Relaxed surfaces of WNiP8 (P-31c)

Miller indices refer to the conventional cell with roughly a = 6.2 Å, c = 8.7 Å. A slab's termination, or an adsorbate's site, needn't be the most stable one. Unless it was free, the lattice is the bulk crystal's, which may come from another functional.

A (0001) slab (4 Ni, 32 P and 4 W atoms), relaxed in RPBE:
40
Lattice="6.2841 0 0 0 10.8844 0 0 0 23.5785" pbc="T T F"
P 3.117 1.818 7.591
P 0.021 7.259 7.602
Ni 0.01 0.004 7.717
P 1.994 0.171 8.675
P 5.12 1.622 8.661
P 2.294 3.63 8.668
P 5.127 5.635 8.668
P 1.987 7.091 8.699
P 5.468 9.08 8.679
W 6.278 3.63 9.746
W 3.152 9.068 9.754
P 4.455 0.275 10.425
P 1.152 1.457 10.42
P 3.804 3.725 10.384
P 1.305 5.714 10.397
P 4.297 6.882 10.392
P 0.696 9.157 10.435
P 3.146 1.821 11.467
P 6.277 7.252 11.462
Ni 0.007 0.003 11.804
Ni 3.135 5.439 11.775
P 6.28 3.621 12.111
P 3.149 9.075 12.116
P 2.446 7.169 13.143
P 5.622 1.717 13.195
P 1.99 3.985 13.158
P 4.972 5.167 13.153
P 5.129 9.445 13.186
P 1.837 10.612 13.181
W 3.149 1.812 13.832
W 6.274 7.259 13.824
P 0.848 1.812 14.911
P 4.306 3.82 14.917
P 1.148 5.271 14.903
P 3.958 7.247 14.899
P 1.155 9.236 14.88
P 4.299 10.691 14.91
Ni 3.132 5.438 15.861
P 0.025 3.624 15.988
P 3.121 9.068 15.976

A (0001) slab with H added as an adsorbate (1 H, 4 Ni, 32 P and 4 W atoms), relaxed in RPBE with the first 23 atoms held:
41
Lattice="6.2841 0 0 0 10.8844 0 0 0 23.5785" pbc="T T F"
P 3.117 1.818 6.341
P 0.021 7.259 6.352
Ni 0.01 0.004 6.467
P 1.994 0.171 7.425
P 5.12 1.622 7.411
P 2.294 3.63 7.418
P 5.127 5.635 7.418
P 1.987 7.091 7.449
P 5.468 9.08 7.429
W 6.278 3.63 8.496
W 3.152 9.068 8.504
P 3.804 3.725 9.134
P 1.305 5.714 9.147
P 4.297 6.882 9.142
P 4.455 0.275 9.175
P 1.152 1.457 9.17
P 0.696 9.157 9.185
P 3.146 1.821 10.217
P 6.277 7.252 10.212
Ni 3.135 5.439 10.525
Ni 0.007 0.003 10.554
P 6.28 3.621 10.861
P 3.149 9.075 10.866
P 1.99 3.986 11.905
P 4.977 5.167 11.902
P 2.452 7.165 11.893
P 5.144 9.422 11.922
P 1.824 10.612 11.922
P 5.61 1.718 11.953
W 3.137 1.821 12.582
W 6.282 7.256 12.575
P 3.976 7.227 13.635
P 4.164 10.67 13.646
P 0.84 1.804 13.677
P 4.306 3.811 13.665
P 1.16 5.266 13.653
P 1.157 9.267 13.658
H 5.309 10.777 14.494
Ni 3.143 5.432 14.609
P 0.024 3.629 14.733
P 3.089 9.014 14.74

A (0001) slab with H added as an adsorbate (1 H, 4 Ni, 32 P and 4 W atoms), relaxed in RPBE with the first 23 atoms held:
41
Lattice="6.2841 0 0 0 10.8844 0 0 0 23.5785" pbc="T T F"
P 3.117 1.818 6.341
P 0.021 7.259 6.352
Ni 0.01 0.004 6.467
P 1.994 0.171 7.425
P 5.12 1.622 7.411
P 2.294 3.63 7.418
P 5.127 5.635 7.418
P 1.987 7.091 7.449
P 5.468 9.08 7.429
W 6.278 3.63 8.496
W 3.152 9.068 8.504
P 3.804 3.725 9.134
P 1.305 5.714 9.147
P 4.297 6.882 9.142
P 4.455 0.275 9.175
P 1.152 1.457 9.17
P 0.696 9.157 9.185
P 3.146 1.821 10.217
P 6.277 7.252 10.212
Ni 3.135 5.439 10.525
Ni 0.007 0.003 10.554
P 6.28 3.621 10.861
P 3.149 9.075 10.866
P 5.618 1.727 11.932
P 1.991 3.977 11.904
P 4.976 5.162 11.903
P 2.453 7.163 11.897
P 5.132 9.447 11.933
P 1.825 10.61 11.947
W 3.143 1.808 12.574
W 0.007 7.248 12.57
P 0.842 1.828 13.648
P 1.152 5.258 13.646
P 4.296 3.798 13.667
P 4.009 7.167 13.673
P 1.049 9.305 13.709
P 4.395 10.777 13.703
P 3.131 9.087 14.385
Ni 3.128 5.404 14.613
P 0.017 3.628 14.735
H 3.141 9.07 15.81

A (0001) slab with OH added as an adsorbate (1 H, 4 Ni, 1 O, 32 P and 4 W atoms), relaxed in RPBE with the first 23 atoms held:
42
Lattice="6.2841 0 0 0 10.8844 0 0 0 23.5785" pbc="T T F"
P 3.117 1.818 6.341
P 0.021 7.259 6.352
Ni 0.01 0.004 6.467
P 1.994 0.171 7.425
P 5.12 1.622 7.411
P 2.294 3.63 7.418
P 5.127 5.635 7.418
P 1.987 7.091 7.449
P 5.468 9.08 7.429
W 6.278 3.63 8.496
W 3.152 9.068 8.504
P 3.804 3.725 9.134
P 1.305 5.714 9.147
P 4.297 6.882 9.142
P 4.455 0.275 9.175
P 1.152 1.457 9.17
P 0.696 9.157 9.185
P 3.146 1.821 10.217
P 6.277 7.252 10.212
Ni 3.135 5.439 10.525
Ni 0.007 0.003 10.554
P 6.28 3.621 10.861
P 3.149 9.075 10.866
P 5.567 1.73 11.911
P 4.967 5.149 11.923
P 2.417 7.188 11.854
P 5.141 9.407 11.951
P 1.822 10.591 11.965
P 1.855 3.756 12.092
W 3.222 1.699 12.579
W 6.262 7.245 12.644
Ni 2.459 5.483 13.369
P 0.816 2.321 13.551
P 4.118 3.836 13.571
P 3.898 7.292 13.597
P 1.109 9.264 13.69
P 4.35 10.633 13.715
P 0.609 5.658 14.499
P 3.1 9.057 14.75
P 5.911 3.65 14.982
O 0.635 6.191 16.076
H 0.991 7.099 16.121

A (0001) slab with OH added as an adsorbate (1 H, 4 Ni, 1 O, 32 P and 4 W atoms), relaxed in RPBE with the first 23 atoms held:
42
Lattice="6.2841 0 0 0 10.8844 0 0 0 23.5785" pbc="T T F"
P 3.117 1.818 6.341
P 0.021 7.259 6.352
Ni 0.01 0.004 6.467
P 1.994 0.171 7.425
P 5.12 1.622 7.411
P 2.294 3.63 7.418
P 5.127 5.635 7.418
P 1.987 7.091 7.449
P 5.468 9.08 7.429
W 6.278 3.63 8.496
W 3.152 9.068 8.504
P 3.804 3.725 9.134
P 1.305 5.714 9.147
P 4.297 6.882 9.142
P 4.455 0.275 9.175
P 1.152 1.457 9.17
P 0.696 9.157 9.185
P 3.146 1.821 10.217
P 6.277 7.252 10.212
Ni 3.135 5.439 10.525
Ni 0.007 0.003 10.554
P 6.28 3.621 10.861
P 3.149 9.075 10.866
P 1.99 3.993 11.905
P 4.973 5.163 11.898
P 2.442 7.161 11.883
P 1.837 10.621 11.904
P 5.608 1.715 11.952
P 5.126 9.441 11.966
W 3.138 1.817 12.588
W 6.261 7.253 12.57
P 3.952 7.213 13.632
P 1.152 9.23 13.59
P 0.848 1.826 13.675
P 4.305 3.817 13.666
P 1.148 5.273 13.654
P 4.104 10.688 13.76
Ni 3.129 5.423 14.615
P 0.021 3.647 14.736
P 3.004 8.974 14.749
H 5.933 0.5 14.772
O 5.134 10.819 15.028

A (0001) slab (4 Ni, 32 P and 4 W atoms), relaxed in RPBE with the first 23 atoms held:
40
Lattice="6.2841 0 0 0 10.8844 0 0 0 23.5785" pbc="T T F"
P 3.117 1.818 6.341
P 0.021 7.259 6.352
Ni 0.01 0.004 6.467
P 1.994 0.171 7.425
P 5.12 1.622 7.411
P 2.294 3.63 7.418
P 5.127 5.635 7.418
P 1.987 7.091 7.449
P 5.468 9.08 7.429
W 6.278 3.63 8.496
W 3.152 9.068 8.504
P 3.804 3.725 9.134
P 1.305 5.714 9.147
P 4.297 6.882 9.142
P 4.455 0.275 9.175
P 1.152 1.457 9.17
P 0.696 9.157 9.185
P 3.146 1.821 10.217
P 6.277 7.252 10.212
Ni 3.135 5.439 10.525
Ni 0.007 0.003 10.554
P 6.28 3.621 10.861
P 3.149 9.075 10.866
P 2.415 7.173 11.85
P 5.586 1.729 11.91
P 4.964 5.147 11.918
P 5.144 9.415 11.955
P 1.822 10.592 11.966
P 1.848 3.758 12.119
W 3.224 1.698 12.581
W 6.273 7.23 12.641
Ni 2.438 5.497 13.387
P 0.832 2.323 13.539
P 4.116 3.862 13.58
P 3.902 7.289 13.576
P 1.153 9.228 13.669
P 4.351 10.636 13.69
P 0.589 5.744 14.584
P 3.124 9.049 14.757
P 5.931 3.763 14.974

A (0001) slab with N added as an adsorbate (1 N, 4 Ni, 32 P and 4 W atoms), relaxed in RPBE with the first 23 atoms held:
41
Lattice="6.2841 0 0 0 10.8844 0 0 0 23.5785" pbc="T T F"
P 3.117 1.818 6.341
P 0.021 7.259 6.352
Ni 0.01 0.004 6.467
P 1.994 0.171 7.425
P 5.12 1.622 7.411
P 2.294 3.63 7.418
P 5.127 5.635 7.418
P 1.987 7.091 7.449
P 5.468 9.08 7.429
W 6.278 3.63 8.496
W 3.152 9.068 8.504
P 3.804 3.725 9.134
P 1.305 5.714 9.147
P 4.297 6.882 9.142
P 4.455 0.275 9.175
P 1.152 1.457 9.17
P 0.696 9.157 9.185
P 3.146 1.821 10.217
P 6.277 7.252 10.212
Ni 3.135 5.439 10.525
Ni 0.007 0.003 10.554
P 6.28 3.621 10.861
P 3.149 9.075 10.866
P 5.561 1.737 11.836
P 1.904 10.658 11.848
P 1.973 3.94 11.926
P 4.972 5.18 11.945
P 5.16 9.384 11.857
P 2.426 7.197 11.974
W 3.173 1.782 12.59
W 6.262 7.306 12.62
P 0.741 1.644 13.576
P 1.09 9.473 13.595
P 4.512 10.717 13.577
P 4.252 3.803 13.717
P 1.147 5.13 13.72
P 3.918 7.334 13.773
N 0.029 0.024 14.153
Ni 3.123 5.46 14.615
P 6.218 3.465 14.785
P 3.231 9.245 14.795

A (0001) slab with N added as an adsorbate (1 N, 4 Ni, 32 P and 4 W atoms), relaxed in RPBE with the first 23 atoms held:
41
Lattice="6.2841 0 0 0 10.8844 0 0 0 23.5785" pbc="T T F"
P 3.117 1.818 6.341
P 0.021 7.259 6.352
Ni 0.01 0.004 6.467
P 1.994 0.171 7.425
P 5.12 1.622 7.411
P 2.294 3.63 7.418
P 5.127 5.635 7.418
P 1.987 7.091 7.449
P 5.468 9.08 7.429
W 6.278 3.63 8.496
W 3.152 9.068 8.504
P 3.804 3.725 9.134
P 1.305 5.714 9.147
P 4.297 6.882 9.142
P 4.455 0.275 9.175
P 1.152 1.457 9.17
P 0.696 9.157 9.185
P 3.146 1.821 10.217
P 6.277 7.252 10.212
Ni 3.135 5.439 10.525
Ni 0.007 0.003 10.554
P 6.28 3.621 10.861
P 3.149 9.075 10.866
P 5.496 1.763 11.83
P 1.946 3.947 11.929
P 4.964 5.181 11.908
P 5.175 9.412 11.901
P 1.87 10.631 11.917
P 2.49 7.165 11.955
W 3.112 1.795 12.574
W 0.029 7.273 12.612
P 1.337 9.177 13.581
P 4.481 10.813 13.638
P 0.523 1.666 13.673
P 4.199 3.832 13.664
P 1.105 5.133 13.711
P 4.032 7.241 13.732
N 5.981 0.33 14.365
Ni 3.082 5.469 14.602
P 6.133 3.573 14.795
P 3.29 9.137 14.777
